Relaxed structures: ZnTe/MgSe on ZnTe(110)

Each layer is strained to the substrate's lattice, and an alloy is one quasirandom cell.

A superlattice of the two layers (Mg8Se8Te8Zn8), relaxed in r2SCAN:
32
Lattice="4.3042 0 0 0 6.087 0 0 0 33.6411" pbc="T T T"
Zn 0 0.098 1.04
Te 2.152 4.657 1.074
Te 0 1.622 3.202
Zn 2.152 3.151 3.237
Zn 0 0.098 5.364
Te 2.152 4.662 5.388
Te 0 1.61 7.526
Zn 2.152 3.132 7.535
Zn 0 0.089 9.684
Te 2.152 4.654 9.693
Te 0 1.62 11.83
Zn 2.152 3.143 11.855
Zn 0 0.109 13.982
Te 2.152 4.667 14.016
Te 0 1.614 16.144
Zn 2.152 3.142 16.177
Se 2.152 4.501 18.252
Mg 0 5.942 18.314
Se 0 1.453 20.333
Mg 2.152 2.914 20.291
Se 2.152 4.496 22.341
Mg 0 5.967 22.373
Se 0 1.46 24.414
Mg 2.152 2.931 24.395
Se 2.152 4.503 26.441
Mg 0 5.974 26.461
Se 0 1.452 28.515
Mg 2.152 2.924 28.483
Se 2.152 4.496 30.523
Mg 0 5.957 30.565
Mg 2.152 2.898 32.543
Se 0 1.456 32.605
